Relaxed structures from a DFT study of a Si dangling bond (backed by three Si, a model of the Pb1 centre) near the interface of SiO2 on Si(001) (model 2)

They can include metastable forms and reference structures, such as a clean host or a free molecule. Learned potentials proposed many of the starting structures, and made any amorphous part.

A reaction's end (H7O84Si167, net moment 1 μB), relaxed in r2SCAN:
258
Lattice="12.1738 0 0 0 12.1738 0 0.0833 -0.0539 29.9199" pbc="T T T"
H 12.086 8.186 0.069
Si 9.053 6.919 0.219
H 11.975 10.745 0.242
Si 6.996 10.726 0.542
Si 4.127 5.271 0.675
O 7.834 7.886 0.7
Si 0.991 0.478 0.842
O 8.612 5.521 0.91
H 3.538 1.254 1.134
Si 10.092 2.989 1.07
O 3.901 6.825 1.064
Si 11.141 7.734 1.106
Si 4.927 1.768 1.23
Si 0.035 4.108 1.21
O 2.093 11.491 1.177
Si 10.98 11.501 1.171
O 2.996 9.12 1.883
Si 7.303 8.826 1.954
Si 6.152 0.049 2.217
Si 8.751 4.559 2.233
Si 1.17 2.385 2.312
Si 9.968 1.115 2.433
Si 4.759 3.772 2.372
Si 3.546 7.668 2.417
Si 12.056 6.062 2.467
Si 10.964 9.607 2.508
Si 2.526 10.581 2.466
Si 6.757 4.266 3.54
Si 5.584 8 3.525
Si 7.962 0.648 3.615
Si 4.366 11.498 3.634
Si 2.991 3.026 3.698
Si 1.801 6.68 3.698
Si 9.007 9.17 3.651
Si 10.278 5.446 3.821
Si 0.635 10.216 3.82
Si 11.667 1.794 3.853
Si 6.138 6.119 4.904
Si 3.688 1.167 4.985
Si 7.324 2.462 4.983
Si 4.946 9.715 5.034
Si 8.494 10.992 5.027
Si 10.974 3.635 5.146
Si 2.402 4.85 5.059
Si 9.637 7.331 5.056
Si 0.057 12.097 5.126
Si 1.229 8.43 5.168
Si 4.301 5.479 6.318
Si 1.9 0.559 6.419
Si 5.501 1.824 6.354
Si 9.119 3.021 6.426
Si 7.859 6.691 6.418
Si 11.507 7.881 6.431
Si 3.107 9.09 6.411
Si 6.711 10.361 6.419
Si 10.343 11.535 6.404
Si 0.621 4.26 6.477
Si 4.891 3.654 7.72
Si 6.1 0.01 7.751
Si 9.745 1.185 7.767
Si 1.255 2.393 7.772
Si 8.505 4.86 7.77
Si 12.146 6.079 7.814
Si 3.687 7.269 7.754
Si 7.287 8.526 7.775
Si 10.943 9.722 7.782
Si 2.487 10.917 7.779
Si 7.928 0.579 9.12
Si 11.59 1.773 9.121
Si 3.073 3.031 9.117
Si 6.693 4.241 9.133
Si 1.836 6.705 9.122
Si 5.472 7.914 9.14
Si 9.116 9.114 9.13
Si 0.625 10.327 9.117
Si 4.295 11.568 9.129
Si 10.325 5.453 9.157
Si 3.67 1.199 10.499
Si 7.293 2.383 10.475
Si 10.949 3.593 10.468
Si 2.447 4.867 10.459
Si 6.105 6.093 10.481
Si 9.732 7.309 10.494
Si 1.229 8.527 10.508
Si 4.875 9.753 10.499
Si 8.532 10.939 10.498
Si 12.199 12.128 10.515
Si 9.122 2.955 11.82
Si 0.606 4.243 11.793
Si 4.278 5.477 11.82
Si 1.862 0.56 11.88
Si 5.488 1.786 11.874
Si 7.916 6.724 11.857
Si 11.549 7.932 11.857
Si 3.047 9.179 11.87
Si 6.701 10.363 11.85
Si 10.368 11.498 11.877
Si 1.251 2.435 13.145
Si 8.505 4.819 13.098
Si 12.127 6.064 13.134
Si 3.691 7.329 13.145
Si 9.715 1.13 13.217
Si 4.906 3.652 13.181
Si 7.355 8.594 13.226
Si 10.983 9.715 13.328
Si 6.037 12.121 13.271
Si 2.433 10.938 13.354
Si 1.804 6.731 14.383
Si 11.601 1.79 14.457
Si 3.084 3.032 14.505
Si 6.743 4.262 14.533
Si 10.275 5.422 14.47
Si 5.52 7.953 14.516
Si 7.873 0.513 14.604
Si 9.139 9.159 14.711
Si 0.601 10.341 14.771
Si 4.269 11.495 14.755
Si 2.543 4.975 15.696
Si 10.972 3.595 15.783
Si 6.354 6.196 15.821
Si 7.4 2.439 15.857
Si 9.405 7.106 15.878
Si 12.149 0.138 16.024
Si 3.667 1.277 15.967
Si 1.16 8.342 15.976
Si 4.86 9.563 16.121
Si 8.488 10.979 16.164
O 7.87 6.646 16.441
Si 0.611 4.477 16.955
Si 4.222 6.025 17.036
Si 11.489 7.282 17.135
Si 5.565 1.982 17.203
Si 9.351 2.601 17.192
Si 10.099 0.272 17.255
Si 1.794 0.901 17.349
Si 3.209 8.217 17.295
Si 6.747 9.95 17.549
O 12.126 5.848 17.608
O 5.31 3.324 18.088
H 2.163 11.943 18.236
O 6.029 0.842 18.256
Si 1.454 2.989 18.515
O 11.337 8.085 18.533
O 9.134 3.373 18.651
Si 4.261 4.393 18.705
O 2.994 8.526 18.9
O 2.883 3.596 19.043
Si 6.02 11.601 19.025
O 9.89 10.16 19.183
O 8.833 7.835 19.422
Si 7.279 8.381 19.352
Si 10.479 11.652 19.412
O 6.25 7.113 19.496
Si 10.238 8.64 19.555
O 4.526 11.372 19.622
O 0.463 2.909 19.796
O 12.051 11.673 19.861
O 4.868 4.929 20.106
Si 8.896 3.21 20.25
O 7.058 11.693 20.272
O 7.883 1.981 20.504
Si 2.934 8.329 20.508
H 7.062 9.193 20.571
O 9.641 0.071 20.669
Si 5.373 6.36 20.655
O 2.32 0.029 20.799
Si 8.11 0.471 21.036
O 10.304 2.885 20.972
O 8.236 4.503 20.976
O 4.066 7.265 20.998
O 1.436 7.911 20.952
O 10.964 8.658 20.988
Si 3.648 11.275 20.973
Si 11.888 2.74 21.209
O 3.241 9.739 21.22
Si 0.746 12.093 21.178
Si 12.189 7.9 21.729
O 0.154 1.295 21.783
O 11.709 6.36 21.797
O 6.306 6.001 21.939
O 4.545 11.734 22.228
O 0.133 3.84 22.298
Si 7.335 4.792 22.307
O 0.657 10.953 22.293
H 7.923 0.358 22.484
O 6.58 3.42 22.752
Si 12.009 5.278 22.946
O 0.102 8.615 23.192
O 8.245 5.228 23.581
Si 12.208 10.196 23.559
O 1.149 5.795 23.712
Si 4.576 0.021 23.77
O 4.949 1.586 23.757
O 10.697 10.75 23.763
O 10.814 5.291 24.015
Si 6.104 2.647 24.097
O 3.115 11.926 24.415
Si 9.421 4.789 24.613
O 5.679 11.404 24.633
O 9.538 3.174 24.726
O 8.179 10.66 24.736
O 7.32 1.85 24.829
O 6.313 8.886 24.949
O 0.941 10.493 24.874
O 3.233 5.236 25.013
O 5.608 6.359 24.961
Si 9.706 11.091 24.997
O 5.484 3.751 25.09
O 9.658 0.533 25.222
Si 1.649 5.425 25.187
Si 6.711 10.402 25.34
Si 8.826 1.91 25.436
Si 4.738 5.106 25.503
Si 2.364 10.984 25.487
O 0.97 4.003 25.617
Si 6.041 7.611 25.885
O 3.296 9.716 25.868
O 9.199 5.466 26.071
O 1.276 6.649 26.186
O 10.267 10.143 26.18
O 2.923 2.465 26.518
O 7.372 7.256 26.73
O 0.454 1.586 26.816
Si 1.394 2.928 26.76
O 4.845 7.921 26.928
O 2.129 11.758 26.885
O 8.766 2.221 27.018
O 6.669 10.546 26.973
H 3.638 2.641 27.139
O 4.718 5.168 27.121
Si 8.27 6.028 27.272
Si 3.717 9.013 27.275
O 12.008 8.526 27.491
Si 11.09 9.884 27.537
Si 1.081 7.454 27.581
Si 0.874 0.243 27.655
O 7.296 4.81 27.742
O 11.938 11.252 27.759
O 2.414 8.318 27.929
O 5.416 2.923 28.083
Si 5.764 4.514 28.149
O 1.198 3.701 28.15
O 5.524 0.306 28.269
O 4.402 10.079 28.299
Si 5.826 10.873 28.349
O 9.243 0.149 28.518
Si 8.87 1.724 28.536
O 9.137 6.585 28.527
O 0.914 6.292 28.72
O 9.951 9.782 28.711
Si 5.867 1.689 29.048
O 1.241 0.727 29.164
O 7.457 1.866 29.303
Si 1.326 4.81 29.296
O 9.896 2.646 29.379
O 5.503 5.136 29.609
Si 9.341 11.062 29.577
O 2.889 4.762 29.771

A reaction's end (H7O84Si167, net moment 1 μB), relaxed in r2SCAN:
258
Lattice="12.1738 0 0 0 12.1738 0 0.0833 -0.0539 29.9199" pbc="T T T"
H 0.645 9.318 0.044
Si 9 6.898 0.225
Si 7.027 10.746 0.539
O 7.794 7.907 0.648
Si 4.102 5.259 0.667
Si 0.953 0.426 0.827
O 8.506 5.518 0.916
H 3.531 1.242 1.123
Si 10.06 3.002 1.096
O 3.867 6.812 1.056
Si 11.07 7.667 1.127
Si 4.917 1.764 1.221
Si 0.018 4.095 1.225
O 2.094 11.483 1.188
Si 10.925 11.647 1.244
Si 7.307 8.833 1.933
O 3.018 9.123 1.893
Si 6.15 0.053 2.213
Si 8.711 4.566 2.237
Si 1.134 2.344 2.304
Si 4.735 3.763 2.369
Si 3.546 7.661 2.415
Si 11.019 9.633 2.407
Si 9.928 1.139 2.483
Si 12.046 6.05 2.479
Si 2.536 10.58 2.478
Si 6.731 4.258 3.55
Si 5.59 7.997 3.514
Si 7.935 0.651 3.636
Si 9.055 9.166 3.585
Si 4.371 11.499 3.637
Si 2.96 3.006 3.682
Si 1.796 6.679 3.698
Si 10.256 5.445 3.823
Si 0.637 10.208 3.81
Si 11.648 1.808 3.878
Si 6.132 6.12 4.902
Si 3.68 1.165 4.984
Si 7.306 2.462 4.998
Si 2.39 4.84 5.049
Si 9.643 7.345 5.037
Si 4.946 9.707 5.027
Si 8.501 10.972 5
Si 0.047 12.092 5.119
Si 10.963 3.644 5.163
Si 1.221 8.427 5.167
Si 4.29 5.475 6.311
Si 1.892 0.553 6.414
Si 5.488 1.822 6.361
Si 9.108 3.022 6.434
Si 7.862 6.7 6.404
Si 11.502 7.88 6.432
Si 3.102 9.089 6.404
Si 6.718 10.349 6.405
Si 10.335 11.528 6.397
Si 0.614 4.266 6.482
Si 6.101 0 7.741
Si 4.883 3.655 7.72
Si 3.679 7.267 7.748
Si 9.738 1.179 7.763
Si 1.248 2.391 7.766
Si 8.502 4.868 7.766
Si 12.143 6.083 7.818
Si 7.284 8.523 7.773
Si 10.939 9.721 7.78
Si 2.484 10.914 7.776
Si 7.923 0.575 9.116
Si 11.585 1.77 9.117
Si 3.066 3.03 9.114
Si 6.689 4.246 9.128
Si 1.833 6.708 9.123
Si 5.466 7.911 9.134
Si 9.112 9.113 9.129
Si 0.621 10.326 9.115
Si 4.295 11.563 9.122
Si 10.32 5.454 9.156
Si 3.67 1.197 10.492
Si 7.291 2.384 10.467
Si 10.945 3.591 10.464
Si 2.442 4.866 10.458
Si 6.1 6.094 10.479
Si 9.729 7.31 10.493
Si 1.226 8.529 10.508
Si 4.872 9.75 10.495
Si 8.528 10.938 10.496
Si 12.196 12.127 10.512
Si 9.119 2.954 11.816
Si 0.602 4.242 11.79
Si 4.274 5.476 11.818
Si 6.698 10.361 11.847
Si 1.861 0.559 11.876
Si 5.486 1.786 11.868
Si 7.913 6.725 11.855
Si 11.547 7.932 11.857
Si 3.045 9.18 11.869
Si 10.365 11.497 11.874
Si 1.25 2.434 13.142
Si 8.503 4.819 13.095
Si 12.124 6.063 13.132
Si 3.689 7.329 13.143
Si 9.714 1.13 13.214
Si 4.905 3.651 13.177
Si 7.353 8.594 13.225
Si 10.981 9.715 13.326
Si 6.036 12.122 13.267
Si 2.432 10.939 13.352
Si 1.802 6.73 14.381
Si 11.6 1.789 14.454
Si 3.083 3.031 14.502
Si 6.742 4.261 14.53
Si 10.273 5.421 14.468
Si 5.518 7.952 14.514
Si 7.872 0.512 14.602
Si 9.138 9.159 14.71
Si 0.6 10.341 14.769
Si 4.269 11.495 14.753
Si 2.543 4.974 15.693
Si 10.971 3.595 15.782
Si 6.353 6.195 15.818
Si 7.401 2.439 15.855
Si 9.403 7.106 15.876
Si 12.149 0.138 16.022
Si 3.667 1.277 15.965
Si 1.159 8.341 15.973
Si 4.86 9.563 16.118
Si 8.489 10.979 16.162
O 7.869 6.646 16.439
Si 0.611 4.477 16.953
Si 4.222 6.024 17.033
Si 11.488 7.282 17.134
Si 5.567 1.982 17.2
Si 9.351 2.6 17.192
Si 10.101 0.272 17.255
Si 1.795 0.902 17.348
Si 3.21 8.216 17.291
Si 6.749 9.95 17.547
O 12.126 5.848 17.606
O 5.313 3.324 18.086
H 2.162 11.943 18.235
O 6.034 0.843 18.253
Si 1.456 2.99 18.513
O 11.337 8.083 18.533
O 9.136 3.371 18.652
Si 4.264 4.393 18.703
O 2.998 8.526 18.895
O 2.886 3.596 19.04
Si 6.024 11.602 19.021
O 9.895 10.162 19.183
O 8.835 7.838 19.424
Si 7.281 8.383 19.351
Si 10.483 11.654 19.413
O 6.253 7.113 19.492
Si 10.24 8.641 19.556
O 4.528 11.373 19.616
O 0.467 2.912 19.797
O 12.054 11.675 19.866
O 4.87 4.929 20.103
Si 8.901 3.211 20.252
O 7.061 11.694 20.269
O 7.888 1.982 20.509
Si 2.937 8.33 20.504
H 7.06 9.194 20.57
O 9.643 0.07 20.671
Si 5.376 6.36 20.652
O 2.325 0.032 20.799
O 1.44 7.912 20.947
Si 8.112 0.47 21.036
O 10.31 2.889 20.974
O 8.242 4.505 20.978
O 4.07 7.266 20.994
O 10.969 8.661 20.988
Si 3.652 11.275 20.967
Si 11.894 2.745 21.211
O 3.242 9.74 21.215
Si 0.751 12.098 21.18
Si 12.194 7.903 21.728
O 0.161 1.3 21.785
O 11.716 6.364 21.798
O 6.309 6.003 21.936
O 4.555 11.729 22.22
O 0.14 3.846 22.299
Si 7.34 4.797 22.309
O 0.664 10.961 22.299
H 7.923 0.354 22.484
O 6.589 3.424 22.759
Si 12.013 5.283 22.949
O 0.112 8.618 23.19
O 8.247 5.239 23.583
Si 12.223 10.197 23.565
O 4.964 1.581 23.747
O 1.144 5.804 23.726
Si 4.594 0.016 23.762
O 10.715 10.75 23.785
O 10.815 5.296 24.014
Si 6.107 2.649 24.1
O 3.134 11.93 24.412
Si 9.424 4.787 24.608
O 5.703 11.398 24.616
O 9.541 3.172 24.705
O 7.32 1.858 24.844
O 8.205 10.651 24.757
O 6.336 8.879 24.935
O 0.966 10.484 24.877
O 3.227 5.254 25.023
O 5.617 6.35 24.953
Si 9.726 11.1 25.018
O 5.465 3.745 25.087
O 9.664 0.542 25.226
Si 1.639 5.406 25.197
Si 6.727 10.395 25.336
Si 8.833 1.919 25.437
Si 4.734 5.108 25.502
Si 2.387 10.987 25.485
O 0.984 3.961 25.581
Si 6.064 7.603 25.868
O 3.333 9.729 25.863
O 9.206 5.442 26.077
O 1.235 6.585 26.238
O 10.301 10.181 26.216
O 2.909 2.475 26.613
O 7.395 7.245 26.712
O 0.449 1.583 26.845
Si 1.372 2.938 26.783
O 4.876 7.919 26.916
O 2.142 11.762 26.879
O 8.787 2.246 27.017
O 6.67 10.54 26.968
O 4.715 5.17 27.119
H 3.622 2.688 27.225
Si 8.272 6.01 27.27
Si 3.745 9.005 27.26
O 12.014 8.521 27.511
Si 1.081 7.446 27.604
Si 11.121 9.891 27.568
Si 0.902 0.245 27.674
O 7.287 4.803 27.741
O 11.987 11.239 27.836
O 2.441 8.292 27.882
O 5.406 2.921 28.082
O 1.107 3.782 28.122
Si 5.755 4.511 28.149
O 5.512 0.297 28.262
O 4.417 10.059 28.307
Si 5.836 10.869 28.349
O 9.264 0.16 28.494
Si 8.874 1.733 28.53
O 9.129 6.559 28.535
O 0.911 6.353 28.809
O 9.996 9.8 28.754
Si 5.859 1.68 29.039
O 1.294 0.738 29.172
O 7.451 1.849 29.284
Si 1.295 4.832 29.316
O 9.88 2.647 29.404
O 5.484 5.131 29.608
Si 9.389 11.103 29.581
H 1.371 9.57 29.742
O 2.87 4.738 29.757

A reaction's end (H7O84Si167, net moment 1 μB), relaxed in r2SCAN:
258
Lattice="12.1738 0 0 0 12.1738 0 0.0833 -0.0539 29.9199" pbc="T T T"
Si 9.017 6.945 0.206
Si 7.021 10.742 0.538
Si 4.099 5.25 0.675
O 7.778 7.891 0.681
Si 0.939 0.396 0.816
O 8.6 5.544 0.9
H 3.525 1.226 1.139
Si 10.043 2.976 1.088
O 3.877 6.79 1.111
Si 11.097 7.791 1.058
O 2.044 11.405 1.142
Si 4.912 1.755 1.225
Si 12.17 4.04 1.188
H 1.227 6.414 1.254
Si 10.907 11.643 1.251
Si 7.298 8.841 1.949
O 2.984 9.088 1.91
Si 6.149 0.049 2.215
Si 8.752 4.586 2.22
Si 1.14 2.322 2.293
Si 0.085 6.13 2.272
Si 4.746 3.757 2.368
Si 9.916 1.135 2.49
Si 3.545 7.647 2.462
Si 10.991 9.663 2.465
Si 2.513 10.558 2.462
Si 6.752 4.279 3.535
Si 5.595 8.013 3.53
Si 7.928 0.654 3.644
Si 9.032 9.191 3.616
Si 4.354 11.498 3.619
Si 2.961 3.012 3.68
Si 10.326 5.462 3.771
Si 1.816 6.702 3.8
Si 0.637 10.222 3.834
Si 11.652 1.806 3.869
Si 6.145 6.129 4.901
Si 3.682 1.17 4.978
Si 7.317 2.482 4.989
Si 9.678 7.347 5.016
Si 4.942 9.726 5.032
Si 8.494 10.989 5.025
Si 10.998 3.669 5.134
Si 2.407 4.831 5.079
Si 0.052 12.106 5.132
Si 1.226 8.461 5.217
Si 4.311 5.481 6.322
Si 1.9 0.566 6.422
Si 5.496 1.833 6.353
Si 9.129 3.047 6.41
Si 7.889 6.698 6.389
Si 3.117 9.111 6.43
Si 6.712 10.363 6.417
Si 10.34 11.541 6.408
Si 0.625 4.268 6.497
Si 11.502 7.896 6.451
Si 6.105 0.018 7.746
Si 4.896 3.659 7.726
Si 9.749 1.203 7.757
Si 1.255 2.396 7.78
Si 8.517 4.875 7.763
Si 12.15 6.091 7.824
Si 3.69 7.274 7.754
Si 7.298 8.525 7.763
Si 10.937 9.735 7.794
Si 2.493 10.934 7.793
Si 7.932 0.594 9.113
Si 11.59 1.778 9.125
Si 3.076 3.039 9.121
Si 6.703 4.251 9.129
Si 1.841 6.716 9.128
Si 5.481 7.915 9.133
Si 9.112 9.123 9.136
Si 0.627 10.335 9.123
Si 4.304 11.581 9.134
Si 10.328 5.462 9.162
Si 3.676 1.21 10.504
Si 7.3 2.393 10.473
Si 10.951 3.599 10.471
Si 2.449 4.875 10.463
Si 6.11 6.1 10.481
Si 9.733 7.318 10.497
Si 1.232 8.536 10.512
Si 4.882 9.757 10.493
Si 8.531 10.952 10.496
Si 12.199 12.135 10.519
Si 9.126 2.962 11.823
Si 0.609 4.25 11.795
Si 4.282 5.484 11.82
Si 6.703 10.371 11.849
Si 1.865 0.568 11.882
Si 5.494 1.797 11.875
Si 7.919 6.731 11.86
Si 11.552 7.939 11.86
Si 3.054 9.187 11.869
Si 10.368 11.504 11.878
Si 1.254 2.441 13.147
Si 8.507 4.826 13.101
Si 12.129 6.07 13.136
Si 3.695 7.336 13.145
Si 9.717 1.135 13.219
Si 4.91 3.661 13.183
Si 7.358 8.602 13.227
Si 10.984 9.721 13.33
Si 6.039 12.129 13.27
Si 2.437 10.944 13.353
Si 1.807 6.737 14.383
Si 11.604 1.794 14.459
Si 3.087 3.038 14.505
Si 6.746 4.268 14.536
Si 10.277 5.428 14.473
Si 5.523 7.959 14.517
Si 7.875 0.517 14.605
Si 9.141 9.165 14.713
Si 0.604 10.346 14.771
Si 4.272 11.501 14.756
Si 2.546 4.981 15.697
Si 10.974 3.6 15.785
Si 6.357 6.202 15.823
Si 7.401 2.442 15.858
Si 9.407 7.112 15.88
Si 12.152 0.142 16.025
Si 3.669 1.282 15.967
Si 1.162 8.347 15.976
Si 4.862 9.568 16.121
Si 8.49 10.984 16.166
O 7.872 6.653 16.444
Si 0.613 4.482 16.956
Si 4.225 6.03 17.037
Si 11.491 7.287 17.136
Si 5.566 1.984 17.203
Si 9.351 2.604 17.191
Si 10.102 0.276 17.257
Si 1.797 0.905 17.349
Si 3.212 8.221 17.296
Si 6.749 9.953 17.55
O 12.129 5.853 17.609
O 5.313 3.327 18.088
H 2.166 11.948 18.237
O 6.026 0.842 18.257
Si 1.456 2.992 18.515
O 11.34 8.088 18.535
O 9.13 3.378 18.648
Si 4.264 4.395 18.705
O 2.997 8.529 18.9
O 2.886 3.599 19.042
Si 6.018 11.601 19.025
O 9.889 10.161 19.182
O 8.835 7.835 19.422
Si 7.282 8.383 19.353
Si 10.479 11.651 19.414
O 6.251 7.115 19.495
Si 10.239 8.641 19.557
O 4.524 11.368 19.62
O 0.466 2.908 19.796
O 12.051 11.667 19.867
O 4.871 4.93 20.105
Si 8.894 3.208 20.246
O 7.055 11.692 20.273
O 7.881 1.979 20.498
Si 2.935 8.328 20.509
H 7.065 9.194 20.573
O 9.638 0.068 20.671
Si 5.375 6.361 20.655
O 2.32 0.025 20.803
O 1.436 7.907 20.948
Si 8.108 0.471 21.035
O 10.302 2.875 20.962
O 8.239 4.501 20.978
O 4.068 7.265 20.997
O 10.966 8.66 20.989
Si 3.649 11.272 20.974
Si 11.885 2.735 21.206
O 3.24 9.736 21.223
Si 0.745 12.089 21.182
Si 12.19 7.897 21.728
O 0.153 1.292 21.783
O 11.707 6.359 21.793
O 6.309 6.002 21.938
O 4.551 11.732 22.225
O 0.118 3.836 22.297
Si 7.334 4.79 22.307
O 0.654 10.953 22.302
H 7.92 0.362 22.483
O 6.576 3.416 22.744
Si 12.002 5.276 22.942
O 0.108 8.608 23.191
O 8.239 5.223 23.585
Si 12.213 10.187 23.567
O 1.148 5.78 23.703
Si 4.584 0.016 23.769
O 4.948 1.583 23.757
O 10.701 10.733 23.782
O 10.808 5.297 24.014
Si 6.106 2.642 24.091
O 3.127 11.907 24.415
Si 9.419 4.786 24.613
O 5.698 11.407 24.625
O 9.543 3.171 24.72
O 7.325 1.843 24.816
O 8.191 10.639 24.763
O 5.587 6.355 24.948
O 6.299 8.885 24.944
O 0.95 10.481 24.88
O 3.23 5.193 24.994
Si 9.714 11.09 25.014
O 5.5 3.745 25.092
O 9.66 0.533 25.216
Si 1.649 5.397 25.175
Si 6.712 10.394 25.343
Si 8.828 1.909 25.429
Si 4.734 5.093 25.494
Si 2.376 10.97 25.49
O 0.96 3.978 25.602
Si 6.03 7.603 25.872
O 3.303 9.701 25.88
O 9.195 5.451 26.076
O 1.292 6.628 26.17
O 10.29 10.179 26.217
O 2.914 2.444 26.506
O 7.369 7.247 26.702
O 0.449 1.555 26.817
Si 1.383 2.905 26.75
O 4.846 7.904 26.931
O 2.143 11.749 26.884
O 8.758 2.222 27.012
O 6.658 10.539 26.976
H 3.623 2.624 27.132
O 4.708 5.159 27.111
Si 8.258 6.024 27.265
Si 3.717 8.991 27.285
O 12.011 8.502 27.464
Si 1.08 7.424 27.567
Si 11.119 9.871 27.558
Si 0.895 0.227 27.668
O 7.282 4.814 27.75
O 11.993 11.209 27.844
O 2.412 8.288 27.93
O 5.409 2.918 28.083
O 1.188 3.683 28.135
Si 5.748 4.512 28.15
O 5.482 0.291 28.263
O 4.404 10.049 28.318
Si 5.818 10.865 28.353
O 9.264 0.139 28.485
Si 8.858 1.708 28.524
O 9.117 6.602 28.517
O 0.883 6.258 28.689
O 9.996 9.779 28.751
Si 5.844 1.672 29.039
O 1.273 0.731 29.166
O 7.439 1.812 29.285
Si 1.302 4.785 29.293
O 9.86 2.626 29.396
O 5.477 5.136 29.607
Si 9.385 11.085 29.576
O 2.875 4.736 29.755
H 12.073 8.172 29.889
